Relaxed structures: C2/c Cu6Sn5(110) on Fm-3m Al(111)

2 cells of Cu6Sn5(110) on 19 of Al(111), with [001] along [3-41]; the film is strained by +4.0% and −2.1% in the plane and −0.6% along its normal. The learned potential PET-MAD placed the film on the substrate, for up to three pairs of terminations. DFT then relaxed up to 6 Å on each side of the interface, with the rest of the substrate held and the rest of the film rigid, and the same atoms of each slab alone.

The interface (114 Al, 48 Cu and 40 Sn atoms), relaxed in r2SCAN+rVV10:
202
Lattice="-2.8127 9.7434 0 -12.6571 -2.4359 0 0 0 38.4" pbc="T T F"
Al -11.252 -1.633 6.969
Al -12.659 0.803 6.969
Al -9.846 0.803 6.969
Al -7.034 0.803 6.969
Al -4.221 0.803 6.969
Al -1.408 0.803 6.969
Al -14.065 3.239 6.969
Al -11.252 3.239 6.969
Al -8.44 3.239 6.969
Al -5.627 3.239 6.969
Al -2.814 3.239 6.969
Al -12.659 5.675 6.969
Al -9.846 5.675 6.969
Al -7.034 5.675 6.969
Al -4.221 5.675 6.969
Al -11.252 8.11 6.969
Al -8.44 8.111 6.969
Al -5.627 8.111 6.969
Al -2.814 8.111 6.969
Al -12.655 -0.816 9.287
Al -9.843 -0.816 9.287
Al -7.03 -0.816 9.287
Al -11.249 1.62 9.287
Al -8.437 1.62 9.287
Al -5.624 1.62 9.287
Al -2.811 1.62 9.287
Al -12.655 4.056 9.287
Al -9.843 4.056 9.287
Al -7.03 4.056 9.287
Al -4.217 4.056 9.287
Al -1.405 4.056 9.287
Al -14.062 6.492 9.287
Al -11.249 6.492 9.287
Al -8.437 6.492 9.287
Al -5.624 6.492 9.287
Al -2.811 6.492 9.287
Al -7.03 8.927 9.287
Al -4.217 8.927 9.287
Al -11.251 0 11.584
Al -8.438 0 11.584
Al -5.625 0 11.584
Al -2.813 0 11.584
Al 0 0 11.584
Al -12.657 2.436 11.584
Al -9.844 2.436 11.584
Al -7.032 2.436 11.584
Al -4.219 2.436 11.584
Al -1.406 2.436 11.584
Al -14.063 4.872 11.584
Al -11.251 4.872 11.584
Al -8.438 4.872 11.584
Al -5.625 4.872 11.584
Al -2.813 4.872 11.584
Al -12.657 7.308 11.584
Al -9.844 7.308 11.584
Al -7.032 7.308 11.584
Al -4.219 7.308 11.584
Al -11.251 -1.624 13.88
Al -8.438 -1.624 13.88
Al -12.657 0.812 13.88
Al -9.844 0.812 13.88
Al -7.032 0.812 13.88
Al -4.219 0.812 13.88
Al -1.406 0.812 13.88
Al -14.063 3.248 13.88
Al -11.251 3.248 13.88
Al -8.438 3.248 13.88
Al -5.625 3.248 13.88
Al -2.813 3.248 13.88
Al -12.657 5.684 13.88
Al -9.844 5.684 13.88
Al -7.032 5.684 13.88
Al -4.219 5.684 13.88
Al -8.438 8.12 13.88
Al -5.625 8.12 13.88
Al -2.813 8.12 13.88
Al -12.658 -0.799 16.143
Al -7.059 4.036 16.147
Al -9.841 -0.84 16.212
Al -7.024 -0.827 16.206
Al -4.208 -0.806 16.204
Al -11.263 1.641 16.18
Al -8.451 1.607 16.169
Al -5.6 1.633 16.177
Al -2.82 1.624 16.242
Al -4.193 4.016 16.22
Al -12.652 4.085 16.164
Al -9.835 4.084 16.212
Al -1.408 4.065 16.198
Al -14.056 6.495 16.17
Al -11.267 6.512 16.22
Al -8.435 6.489 16.207
Al -5.603 6.509 16.151
Al -2.821 6.508 16.182
Al -4.245 8.94 16.188
Al -5.66 4.868 18.281
Al -11.311 -0.032 18.411
Al -0.063 0.029 18.359
Al -5.626 0.075 18.445
Al -9.89 2.402 18.433
Al -7.024 2.362 18.431
Al -12.691 2.532 18.447
Al -14.099 4.916 18.448
Al -7.009 7.283 18.445
Al -8.461 0.022 18.488
Al -1.397 2.452 18.516
Al -2.805 4.935 18.502
Al -11.222 4.965 18.513
Al -9.789 7.303 18.549
Al -4.274 7.327 18.539
Al -2.855 -0.014 18.632
Al -8.432 4.782 18.642
Al -4.204 2.459 18.835
Al -12.616 7.33 18.765
Cu -6.602 3.878 20.315
Cu -14.422 6.565 20.336
Cu -8.228 8.268 20.29
Cu -10.056 0.629 20.364
Cu -12.54 0.966 20.363
Cu -8.531 2.468 20.486
Cu -2.416 3.442 20.507
Cu -5.821 7.89 20.734
Sn -4.532 5.388 20.824
Sn -11.142 3.449 20.885
Sn -1.273 0.144 21.144
Sn -7.821 -1.168 21.158
Cu -12.196 6.318 21.229
Sn -14.172 4.136 21.252
Sn -7.974 5.903 21.321
Cu -4.628 2.768 21.387
Sn -11.053 -1.152 22.029
Sn -4.707 0.225 22.08
Cu -3.896 7.309 22.401
Cu -8.949 0.828 22.541
Cu -2.637 1.954 22.552
Cu -10.305 5.574 22.588
Sn -6.942 2.61 22.711
Sn -13.365 1.417 22.807
Cu -11.584 7.754 23.426
Cu -5.304 9.113 23.397
Cu -6.893 -0.072 23.632
Sn -10.165 2.966 23.643
Sn -3.875 4.164 23.624
Cu -0.551 1.174 23.664
Cu -8.221 4.875 23.758
Cu -1.993 6.091 23.764
Sn -12.598 5.362 23.928
Sn -6.17 6.615 23.875
Cu -10.992 -1.907 24.649
Cu -4.676 -0.697 24.654
Sn -9.344 7.123 24.688
Sn -3.033 8.369 24.676
Cu -6.211 4.067 24.948
Cu -12.538 2.855 24.952
Sn -9.163 0.11 25.123
Sn -2.824 1.336 25.17
Sn -12.375 0.118 25.774
Sn -6.046 1.337 25.774
Cu -11.744 7.122 25.929
Cu -5.415 8.34 25.929
Cu -10.503 2.207 26.211
Cu -4.175 3.425 26.211
Sn -8.646 4.145 26.252
Sn -2.317 5.363 26.252
Sn -11.739 4.659 27.099
Sn -5.411 5.877 27.099
Cu -8.326 1.605 27.316
Cu -1.997 2.823 27.316
Cu -9.732 6.39 27.282
Sn -14.008 6.994 27.252
Cu -3.404 7.608 27.282
Sn -7.679 8.212 27.252
Cu -12.756 2.159 27.459
Cu -6.427 3.377 27.459
Sn -8.322 -1.068 28.028
Sn -1.993 0.15 28.028
Cu -12.636 -0.553 28.395
Cu -6.308 0.665 28.395
Cu -14.073 4.339 28.484
Cu -7.744 5.557 28.484
Sn -10.57 1.206 28.729
Sn -4.241 2.424 28.729
Cu -8.986 7.74 29.43
Cu -2.658 8.958 29.43
Cu -10.581 -1.42 29.483
Cu -4.252 -0.202 29.483
Cu -12.003 3.514 29.541
Cu -5.674 4.732 29.541
Sn -13.782 1.536 29.854
Sn -7.453 2.754 29.854
Sn -10.045 5.332 29.936
Sn -3.717 6.55 29.936
Cu -9.891 2.781 30.628
Cu -3.562 3.999 30.628
Sn -13.031 5.816 30.617
Sn -6.702 7.033 30.617
Cu -11.192 7.81 30.556
Cu -4.864 9.028 30.556
Sn -12.806 -1.144 31.131
Sn -6.478 0.074 31.131
Sn -9.802 0.184 31.533
Sn -3.474 1.402 31.533

The strained slab of C2/c Cu6Sn5(110) alone (48 Cu and 40 Sn atoms), relaxed in r2SCAN+rVV10:
88
Lattice="-2.8127 9.7434 0 -12.6571 -2.4359 0 0 0 25.6" pbc="T T F"
Sn -11.07 4.35 7.279
Sn -4.743 5.567 7.278
Cu -12.971 2.625 7.461
Cu -6.642 3.84 7.46
Sn -14.404 4.717 7.587
Sn -8.075 5.932 7.589
Sn -7.69 -1.218 7.865
Sn -1.36 -0.001 7.864
Cu -10.828 1.804 8.264
Cu -4.498 3.022 8.262
Cu -12.344 6.487 8.274
Cu -6.016 7.704 8.274
Cu -8.877 3.478 8.403
Cu -2.55 4.7 8.403
Sn -10.779 -0.84 8.727
Sn -4.45 0.378 8.725
Cu -8.836 0.931 9.336
Cu -2.508 2.147 9.336
Cu -10.167 5.886 9.323
Cu -3.838 7.103 9.322
Cu -14.628 6.576 9.362
Cu -8.3 7.795 9.361
Sn -13.079 1.325 9.649
Sn -6.749 2.543 9.649
Cu -11.524 7.878 10.297
Cu -5.196 9.096 10.297
Cu -6.808 -0.056 10.364
Cu -0.48 1.162 10.364
Sn -10.255 3.052 10.522
Sn -3.926 4.269 10.521
Cu -8.217 4.878 10.495
Cu -1.888 6.096 10.495
Sn -12.482 5.357 10.691
Sn -6.153 6.575 10.691
Cu -10.969 -1.881 11.467
Cu -4.641 -0.663 11.466
Sn -9.354 7.106 11.633
Sn -3.026 8.324 11.633
Cu -12.562 2.871 11.809
Cu -6.234 4.089 11.809
Sn -9.134 0.146 11.916
Sn -2.806 1.363 11.917
Sn -12.367 0.112 12.605
Sn -6.039 1.33 12.605
Cu -11.736 7.115 12.76
Cu -5.408 8.333 12.76
Cu -10.496 2.2 13.041
Cu -4.168 3.418 13.041
Sn -8.639 4.139 13.082
Sn -2.31 5.357 13.082
Sn -11.732 4.653 13.93
Sn -5.404 5.871 13.93
Cu -8.319 1.598 14.147
Cu -1.99 2.816 14.147
Cu -9.725 6.383 14.113
Sn -14.001 6.988 14.083
Cu -3.396 7.601 14.113
Sn -7.672 8.206 14.083
Cu -12.749 2.152 14.29
Cu -6.42 3.37 14.29
Sn -8.315 -1.074 14.859
Sn -1.986 0.144 14.859
Cu -12.629 -0.56 15.226
Cu -6.3 0.658 15.226
Cu -14.065 4.332 15.315
Cu -7.737 5.55 15.315
Sn -10.563 1.199 15.56
Sn -4.234 2.417 15.56
Cu -10.573 -1.427 16.313
Cu -4.245 -0.209 16.313
Cu -8.979 7.734 16.261
Cu -2.65 8.952 16.261
Cu -11.996 3.508 16.371
Cu -5.667 4.726 16.371
Sn -13.775 1.53 16.685
Sn -7.446 2.748 16.685
Sn -10.038 5.326 16.767
Sn -3.71 6.544 16.767
Sn -13.024 5.809 17.447
Sn -6.695 7.027 17.447
Cu -11.185 7.804 17.387
Cu -4.857 9.022 17.387
Cu -9.884 2.775 17.458
Cu -3.555 3.993 17.458
Sn -12.799 -1.15 17.962
Sn -6.47 0.068 17.962
Sn -9.795 0.177 18.363
Sn -3.466 1.395 18.363

The interface (114 Al, 48 Cu and 40 Sn atoms), relaxed in r2SCAN+rVV10:
202
Lattice="-2.8127 9.7434 0 -12.6571 -2.4359 0 0 0 38.4" pbc="T T F"
Al -11.252 -1.633 6.986
Al -12.659 0.803 6.986
Al -9.846 0.803 6.986
Al -7.034 0.803 6.986
Al -4.221 0.803 6.986
Al -1.408 0.803 6.986
Al -14.065 3.239 6.986
Al -11.252 3.239 6.986
Al -8.44 3.239 6.986
Al -5.627 3.239 6.986
Al -2.814 3.239 6.986
Al -12.659 5.675 6.986
Al -9.846 5.675 6.986
Al -7.034 5.675 6.986
Al -4.221 5.675 6.986
Al -11.252 8.11 6.986
Al -8.44 8.111 6.986
Al -5.627 8.111 6.986
Al -2.814 8.111 6.986
Al -12.655 -0.816 9.304
Al -9.843 -0.816 9.304
Al -7.03 -0.816 9.304
Al -11.249 1.62 9.304
Al -8.437 1.62 9.304
Al -5.624 1.62 9.304
Al -2.811 1.62 9.304
Al -12.655 4.056 9.304
Al -9.843 4.056 9.304
Al -7.03 4.056 9.304
Al -4.217 4.056 9.304
Al -1.405 4.056 9.304
Al -14.062 6.492 9.304
Al -11.249 6.492 9.304
Al -8.437 6.492 9.304
Al -5.624 6.492 9.304
Al -2.811 6.492 9.304
Al -7.03 8.927 9.304
Al -4.217 8.927 9.304
Al -11.251 0 11.6
Al -8.438 0 11.6
Al -5.625 0 11.6
Al -2.813 0 11.6
Al 0 0 11.6
Al -12.657 2.436 11.6
Al -9.844 2.436 11.6
Al -7.032 2.436 11.6
Al -4.219 2.436 11.6
Al -1.406 2.436 11.6
Al -14.063 4.872 11.6
Al -11.251 4.872 11.6
Al -8.438 4.872 11.6
Al -5.625 4.872 11.6
Al -2.813 4.872 11.6
Al -12.657 7.308 11.6
Al -9.844 7.308 11.6
Al -7.032 7.308 11.6
Al -4.219 7.308 11.6
Al -11.251 -1.624 13.897
Al -8.438 -1.624 13.897
Al -12.657 0.812 13.897
Al -9.844 0.812 13.897
Al -7.032 0.812 13.897
Al -4.219 0.812 13.897
Al -1.406 0.812 13.897
Al -14.063 3.248 13.897
Al -11.251 3.248 13.897
Al -8.438 3.248 13.897
Al -5.625 3.248 13.897
Al -2.813 3.248 13.897
Al -12.657 5.684 13.897
Al -9.844 5.684 13.897
Al -7.032 5.684 13.897
Al -4.219 5.684 13.897
Al -8.438 8.12 13.897
Al -5.625 8.12 13.897
Al -2.813 8.12 13.897
Al -4.225 9.007 16.115
Al -12.664 -0.757 16.21
Al -9.83 -0.807 16.216
Al -7.026 -0.796 16.186
Al -4.227 -0.804 16.178
Al -8.414 1.602 16.244
Al -2.803 1.681 16.199
Al -12.647 4.013 16.198
Al -9.798 4.028 16.187
Al -4.207 4.096 16.228
Al -14.062 6.5 16.203
Al -11.277 6.478 16.154
Al -8.406 6.455 16.186
Al -5.613 6.473 16.151
Al -2.787 6.475 16.216
Al -11.243 1.628 16.256
Al -5.639 1.653 16.261
Al -7.001 4.045 16.289
Al -1.378 4.09 16.374
Al -9.847 7.248 18.287
Al -4.256 7.464 18.251
Al -12.666 -2.347 18.428
Al -2.869 0.086 18.419
Al -11.221 4.774 18.355
Al -6.912 7.188 18.414
Al -11.291 -0.012 18.54
Al -5.607 -0.023 18.488
Al -9.843 2.368 18.535
Al -4.259 2.559 18.5
Al -14.035 4.796 18.496
Al -12.634 7.253 18.53
Al -8.425 -0.044 18.61
Al -7.046 2.369 18.749
Al -1.438 2.504 18.732
Al -8.41 4.79 18.655
Al -2.934 4.919 18.71
Al -12.638 2.458 19.115
Al -5.745 4.737 19.766
Cu -10.158 5.823 20.274
Cu -3.941 6.528 20.347
Cu -12.307 4.631 20.529
Cu -12.781 -1.015 20.681
Cu -6.79 0.441 20.672
Sn -8.414 7.705 20.706
Cu -1.703 5.77 20.835
Sn -14.69 6.137 20.844
Sn -8.687 -1.631 21.102
Sn -5.066 9.17 21.077
Sn -10.758 0.87 21.157
Sn -4.563 2.035 21.182
Cu -7.997 4.957 21.185
Cu -6.085 6.682 21.42
Sn -1.766 3.291 21.791
Sn -8.086 2.397 21.916
Cu -12.41 2.778 22.258
Cu -5.968 4.189 22.326
Cu -10.959 -1.753 22.438
Cu -4.58 -0.485 22.452
Sn -10.416 4.714 22.608
Sn -3.84 5.874 22.806
Cu -12.275 0.248 23.25
Cu -5.965 1.461 23.3
Sn -13.592 5.021 23.428
Cu -10.319 2.122 23.493
Cu -3.971 3.277 23.505
Sn -7.393 6.277 23.584
Cu -11.731 7.009 23.596
Cu -5.399 8.149 23.58
Sn -6.875 -1.012 23.799
Sn -0.581 0.22 23.787
Cu -8.134 1.458 24.54
Cu -1.788 2.657 24.537
Sn -10.006 -0.461 24.576
Sn -3.66 0.743 24.594
Cu -9.705 6.177 24.807
Cu -3.305 7.479 24.841
Sn -12.602 2.268 24.988
Sn -6.261 3.502 24.992
Sn -9.486 3.484 25.654
Sn -3.157 4.701 25.654
Cu -12.37 -0.475 25.809
Cu -6.042 0.743 25.809
Cu -13.943 4.354 26.09
Cu -7.614 5.572 26.09
Sn -12.085 6.292 26.132
Sn -5.757 7.51 26.132
Sn -15.183 6.777 26.928
Sn -8.855 7.994 26.928
Sn -8.29 0.627 27.093
Sn -1.962 1.845 27.093
Cu -10.394 -1.232 27.191
Cu -4.066 -0.014 27.191
Cu -11.773 3.759 27.222
Cu -5.444 4.977 27.222
Cu -9.875 5.514 27.355
Cu -3.546 6.732 27.355
Sn -11.816 1.085 27.913
Sn -5.487 2.303 27.913
Cu -9.771 2.805 28.306
Cu -3.442 4.023 28.306
Cu -11.17 7.749 28.346
Cu -4.841 8.966 28.346
Sn -14.026 3.343 28.608
Sn -7.697 4.561 28.608
Cu -9.661 0.219 29.154
Cu -3.332 1.437 29.154
Cu -7.703 1.935 29.375
Cu -1.374 3.153 29.375
Cu -9.112 6.901 29.418
Cu -2.783 8.118 29.418
Sn -10.912 4.936 29.761
Sn -4.584 6.154 29.761
Sn -13.449 7.452 29.901
Sn -7.12 8.67 29.901
Sn -7.328 -0.572 30.523
Cu -11.856 0.222 30.489
Sn -0.999 0.646 30.523
Cu -5.527 1.44 30.489
Cu -13.361 4.888 30.532
Cu -7.032 6.106 30.532
Sn -9.907 2.242 31.076
Sn -3.579 3.46 31.076
Sn -13.25 2.34 31.424
Sn -6.922 3.558 31.424
Cu -9.695 -0.401 31.498
Cu -3.366 0.817 31.498

The strained slab of C2/c Cu6Sn5(110) alone (48 Cu and 40 Sn atoms), relaxed in r2SCAN+rVV10:
88
Lattice="-2.8127 9.7434 0 -12.6571 -2.4359 0 0 0 25.6" pbc="T T F"
Sn -14.574 6.462 7.186
Sn -8.244 7.681 7.186
Cu -10.179 6.038 7.458
Cu -3.85 7.253 7.457
Sn -8.676 -1.531 7.985
Sn -2.348 -0.316 7.985
Sn -10.88 0.748 7.977
Sn -4.549 1.966 7.977
Cu -14.339 3.916 8.239
Cu -8.012 5.134 8.239
Cu -12.95 -1.102 8.263
Cu -6.619 0.118 8.263
Cu -12.397 5.647 8.347
Cu -6.068 6.86 8.347
Sn -8.002 2.404 8.782
Sn -1.674 3.622 8.781
Cu -12.357 3.01 9.314
Cu -6.029 4.23 9.314
Cu -10.908 -1.898 9.396
Cu -4.579 -0.682 9.398
Sn -10.273 4.666 9.625
Sn -3.943 5.884 9.626
Cu -12.194 0.276 10.256
Cu -5.865 1.494 10.256
Cu -10.264 2.069 10.338
Cu -3.936 3.287 10.339
Sn -13.744 5.194 10.483
Sn -7.417 6.413 10.483
Cu -11.683 6.974 10.521
Cu -5.354 8.191 10.521
Sn -6.903 -1.01 10.697
Sn -0.574 0.207 10.697
Sn -9.957 -0.452 11.457
Sn -3.628 0.766 11.457
Cu -8.088 1.481 11.455
Cu -1.759 2.699 11.455
Cu -9.687 6.187 11.787
Cu -3.358 7.405 11.787
Sn -12.568 2.288 11.902
Sn -6.24 3.506 11.902
Sn -9.47 3.464 12.571
Sn -3.142 4.682 12.571
Cu -12.355 -0.494 12.726
Cu -6.026 0.724 12.726
Cu -13.927 4.335 13.007
Cu -7.599 5.552 13.007
Sn -12.07 6.273 13.048
Sn -5.741 7.491 13.048
Sn -15.168 6.757 13.845
Sn -8.839 7.975 13.845
Sn -8.274 0.608 14.009
Sn -1.946 1.826 14.009
Cu -10.379 -1.252 14.108
Cu -4.05 -0.034 14.108
Cu -11.757 3.74 14.139
Cu -5.429 4.958 14.139
Cu -9.86 5.495 14.272
Cu -3.531 6.713 14.272
Sn -11.8 1.066 14.829
Sn -5.471 2.284 14.829
Cu -9.755 2.786 15.223
Cu -3.427 4.004 15.223
Cu -11.154 7.729 15.263
Cu -4.826 8.947 15.263
Sn -14.01 3.324 15.525
Sn -7.682 4.542 15.525
Cu -9.645 0.2 16.07
Cu -3.317 1.418 16.07
Cu -7.687 1.916 16.292
Cu -1.359 3.134 16.292
Cu -9.096 6.881 16.334
Cu -2.768 8.099 16.334
Sn -10.897 4.916 16.678
Sn -4.568 6.134 16.678
Sn -13.433 7.433 16.818
Sn -7.105 8.651 16.818
Sn -7.312 -0.592 17.44
Cu -11.841 0.202 17.406
Sn -0.984 0.626 17.44
Cu -5.512 1.42 17.406
Cu -13.345 4.869 17.448
Cu -7.017 6.087 17.448
Sn -9.892 2.223 17.992
Sn -3.563 3.441 17.992
Sn -13.235 2.321 18.34
Sn -6.906 3.539 18.34
Cu -9.68 -0.42 18.415
Cu -3.351 0.798 18.415

The interface (114 Al, 48 Cu and 40 Sn atoms), relaxed in r2SCAN+rVV10:
202
Lattice="-2.8127 9.7434 0 -12.6571 -2.4359 0 0 0 38.4" pbc="T T F"
Al -11.252 -1.633 7.015
Al -12.659 0.803 7.015
Al -9.846 0.803 7.015
Al -7.034 0.803 7.015
Al -4.221 0.803 7.015
Al -1.408 0.803 7.015
Al -14.065 3.239 7.015
Al -11.252 3.239 7.015
Al -8.44 3.239 7.015
Al -5.627 3.239 7.015
Al -2.814 3.239 7.015
Al -12.659 5.675 7.015
Al -9.846 5.675 7.015
Al -7.034 5.675 7.015
Al -4.221 5.675 7.015
Al -11.252 8.11 7.015
Al -8.44 8.111 7.015
Al -5.627 8.111 7.015
Al -2.814 8.111 7.015
Al -12.655 -0.816 9.334
Al -9.843 -0.816 9.334
Al -7.03 -0.816 9.334
Al -11.249 1.62 9.334
Al -8.437 1.62 9.334
Al -5.624 1.62 9.334
Al -2.811 1.62 9.334
Al -12.655 4.056 9.334
Al -9.843 4.056 9.334
Al -7.03 4.056 9.334
Al -4.217 4.056 9.334
Al -1.405 4.056 9.334
Al -14.062 6.492 9.334
Al -11.249 6.492 9.334
Al -8.437 6.492 9.334
Al -5.624 6.492 9.334
Al -2.811 6.492 9.334
Al -7.03 8.927 9.334
Al -4.217 8.927 9.334
Al -11.251 0 11.63
Al -8.438 0 11.63
Al -5.625 0 11.63
Al -2.813 0 11.63
Al 0 0 11.63
Al -12.657 2.436 11.63
Al -9.844 2.436 11.63
Al -7.032 2.436 11.63
Al -4.219 2.436 11.63
Al -1.406 2.436 11.63
Al -14.063 4.872 11.63
Al -11.251 4.872 11.63
Al -8.438 4.872 11.63
Al -5.625 4.872 11.63
Al -2.813 4.872 11.63
Al -12.657 7.308 11.63
Al -9.844 7.308 11.63
Al -7.032 7.308 11.63
Al -4.219 7.308 11.63
Al -11.251 -1.624 13.927
Al -8.438 -1.624 13.927
Al -12.657 0.812 13.927
Al -9.844 0.812 13.927
Al -7.032 0.812 13.927
Al -4.219 0.812 13.927
Al -1.406 0.812 13.927
Al -14.063 3.248 13.927
Al -11.251 3.248 13.927
Al -8.438 3.248 13.927
Al -5.625 3.248 13.927
Al -2.813 3.248 13.927
Al -12.657 5.684 13.927
Al -9.844 5.684 13.927
Al -7.032 5.684 13.927
Al -4.219 5.684 13.927
Al -8.438 8.12 13.927
Al -5.625 8.12 13.927
Al -2.813 8.12 13.927
Al -12.638 -0.765 16.223
Al -9.855 -0.766 16.228
Al -7.032 -0.787 16.206
Al -4.234 -0.814 16.229
Al -2.813 1.662 16.235
Al -12.657 4.035 16.236
Al -9.82 4.049 16.243
Al -7.029 4.059 16.245
Al -14.089 6.494 16.212
Al -11.26 6.511 16.193
Al -8.437 6.473 16.193
Al -5.58 6.455 16.223
Al -2.779 6.466 16.199
Al -4.226 8.912 16.204
Al -8.428 1.632 16.271
Al -5.619 1.636 16.261
Al -11.248 1.659 16.33
Al -4.201 4.072 16.318
Al -1.401 4.087 16.286
Al -0.081 0.006 18.421
Al -2.804 0.062 18.409
Al -11.259 4.896 18.418
Al -6.993 7.231 18.394
Al -9.779 7.327 18.402
Al -12.757 7.374 18.427
Al -5.628 0.034 18.542
Al -14.092 4.82 18.508
Al -4.12 7.032 18.476
Al -8.483 -0.02 18.563
Al -7.07 2.409 18.604
Al -4.201 2.473 18.64
Al -1.369 2.516 18.555
Al -5.669 4.767 18.649
Al -8.418 4.864 18.62
Al -11.265 0.049 18.71
Al -9.838 2.506 18.659
Al -12.616 2.5 18.769
Al -2.632 4.817 19.515
Cu -4.066 0.728 20.474
Cu -11.06 3.705 20.609
Sn -11.283 6.536 20.635
Cu -9.89 -0.881 20.733
Sn -5.267 8.17 20.655
Cu -4.659 5.432 20.808
Sn -14.502 6.609 20.904
Sn -8.244 7.966 20.883
Sn -7.932 1.038 21.162
Sn -1.732 2.127 21.294
Sn -7.162 5.09 21.817
Sn -11.006 1.387 21.859
Sn -4.743 2.849 21.913
Sn -13.379 3.856 21.966
Cu -2.693 4.526 22.13
Cu -9.077 3.191 22.182
Cu -7.667 -1.42 22.332
Cu -11.991 -0.963 22.388
Cu -5.692 0.364 22.418
Cu -4.058 9.474 22.466
Sn -10.489 5.25 23.077
Sn -4.147 6.673 23.097
Cu -13.294 1.212 23.322
Cu -6.974 2.468 23.334
Cu -8.479 7.183 23.426
Cu -14.734 5.994 23.476
Sn -9.867 -1.851 23.739
Sn -3.583 -0.619 23.748
Cu -8.216 4.614 24.288
Cu -1.901 5.823 24.329
Cu -12.677 5.209 24.516
Cu -6.38 6.446 24.498
Sn -6.998 -0.281 24.604
Cu -11.279 0.38 24.555
Sn -0.666 1.034 24.634
Cu -4.974 1.592 24.575
Sn -9.262 2.13 24.738
Sn -2.958 3.369 24.698
Sn -12.363 2.621 25.558
Sn -6.043 3.859 25.553
Cu -10.495 4.566 25.637
Cu -4.178 5.791 25.615
Cu -9.269 -0.354 25.908
Cu -2.941 0.864 25.908
Sn -8.637 6.655 26.059
Sn -2.309 7.873 26.059
Sn -11.869 6.63 26.681
Sn -5.541 7.848 26.681
Cu -8.422 3.938 26.857
Cu -2.093 5.156 26.857
Cu -7.202 -1.085 27.186
Sn -11.669 -0.385 27.158
Cu -0.873 0.133 27.186
Sn -5.34 0.833 27.158
Sn -8.395 1.396 27.919
Sn -2.067 2.614 27.919
Cu -12.76 1.899 28.148
Cu -6.432 3.117 28.148
Sn -10.707 3.662 28.125
Sn -4.378 4.88 28.125
Cu -9.425 -1.092 28.341
Cu -3.096 0.126 28.341
Cu -14.166 6.871 28.286
Cu -7.837 8.089 28.286
Sn -14.187 4.26 28.992
Sn -7.858 5.478 28.992
Cu -10.708 1.041 29.268
Cu -4.379 2.259 29.268
Cu -12.136 5.88 29.323
Cu -5.807 7.098 29.323
Sn -10.136 7.584 29.805
Sn -3.808 8.802 29.805
Cu -12.054 3.349 30.288
Cu -5.725 4.567 30.288
Cu -8.633 0.332 30.398
Cu -2.305 1.55 30.398
Cu -10.122 4.967 30.363
Cu -3.793 6.185 30.363
Sn -10.329 -1.699 30.73
Sn -4 -0.481 30.73
Sn -12.942 0.897 30.75
Sn -6.614 2.115 30.75
Cu -7.979 4.214 31.233
Cu -1.65 5.431 31.233
Cu -12.764 -1.542 31.255
Cu -6.435 -0.324 31.255
Sn -9.87 2.473 31.474
Sn -3.541 3.691 31.474

The strained slab of C2/c Cu6Sn5(110) alone (48 Cu and 40 Sn atoms), relaxed in r2SCAN+rVV10:
88
Lattice="-2.8127 9.7434 0 -12.6571 -2.4359 0 0 0 25.6" pbc="T T F"
Sn -11.098 6.526 7.193
Sn -4.769 7.744 7.193
Sn -14.487 6.702 7.621
Sn -8.159 7.92 7.62
Cu -9.82 -1.102 8.15
Cu -3.491 0.115 8.15
Sn -8.033 0.931 8.214
Sn -1.705 2.148 8.216
Cu -11.098 3.953 8.156
Cu -4.77 5.171 8.156
Sn -10.983 1.421 8.836
Sn -4.656 2.639 8.836
Sn -13.539 4.061 8.886
Sn -7.211 5.281 8.886
Cu -8.997 3.269 9.223
Cu -2.669 4.487 9.223
Cu -10.423 8.177 9.204
Cu -4.094 9.395 9.205
Cu -12.032 -0.947 9.287
Cu -5.703 0.27 9.287
Sn -10.449 5.562 10.021
Sn -4.12 6.779 10.021
Cu -13.288 1.166 10.301
Cu -6.961 2.38 10.303
Cu -14.72 6.107 10.335
Cu -8.391 7.326 10.334
Sn -9.877 -1.863 10.674
Sn -3.548 -0.645 10.674
Cu -8.229 4.605 11.264
Cu -1.9 5.823 11.264
Cu -12.696 5.213 11.445
Cu -6.368 6.43 11.445
Sn -7.007 -0.281 11.483
Cu -11.29 0.362 11.487
Sn -0.678 0.937 11.482
Cu -4.961 1.581 11.487
Sn -9.277 2.099 11.637
Sn -2.948 3.317 11.637
Sn -12.353 2.645 12.466
Sn -6.024 3.863 12.466
Cu -10.479 4.569 12.506
Cu -4.151 5.787 12.506
Cu -9.263 -0.36 12.821
Cu -2.935 0.858 12.821
Sn -8.632 6.648 12.973
Sn -2.303 7.866 12.973
Sn -11.864 6.623 13.595
Sn -5.535 7.841 13.595
Cu -8.416 3.931 13.771
Cu -2.087 5.149 13.771
Cu -7.196 -1.092 14.1
Sn -11.663 -0.392 14.071
Cu -0.868 0.126 14.1
Sn -5.335 0.826 14.071
Sn -8.39 1.389 14.832
Sn -2.061 2.607 14.832
Sn -10.701 3.655 15.039
Sn -4.373 4.873 15.039
Cu -12.755 1.892 15.061
Cu -6.426 3.11 15.061
Cu -14.16 6.864 15.199
Cu -7.832 8.082 15.199
Cu -9.419 -1.099 15.254
Cu -3.09 0.119 15.254
Sn -14.181 4.252 15.905
Sn -7.852 5.471 15.905
Cu -10.702 1.034 16.182
Cu -4.373 2.252 16.182
Cu -12.13 5.873 16.237
Cu -5.801 7.091 16.237
Sn -10.13 7.577 16.718
Sn -3.802 8.794 16.718
Cu -12.048 3.342 17.201
Cu -5.72 4.56 17.201
Cu -8.627 0.325 17.312
Cu -2.299 1.543 17.312
Cu -10.116 4.96 17.276
Cu -3.788 6.178 17.276
Sn -10.323 -1.706 17.643
Sn -3.994 -0.488 17.643
Sn -12.937 0.89 17.663
Sn -6.608 2.108 17.663
Cu -7.973 4.207 18.146
Cu -1.644 5.425 18.146
Cu -12.758 -1.549 18.169
Cu -6.429 -0.331 18.169
Sn -9.864 2.466 18.387
Sn -3.536 3.684 18.387
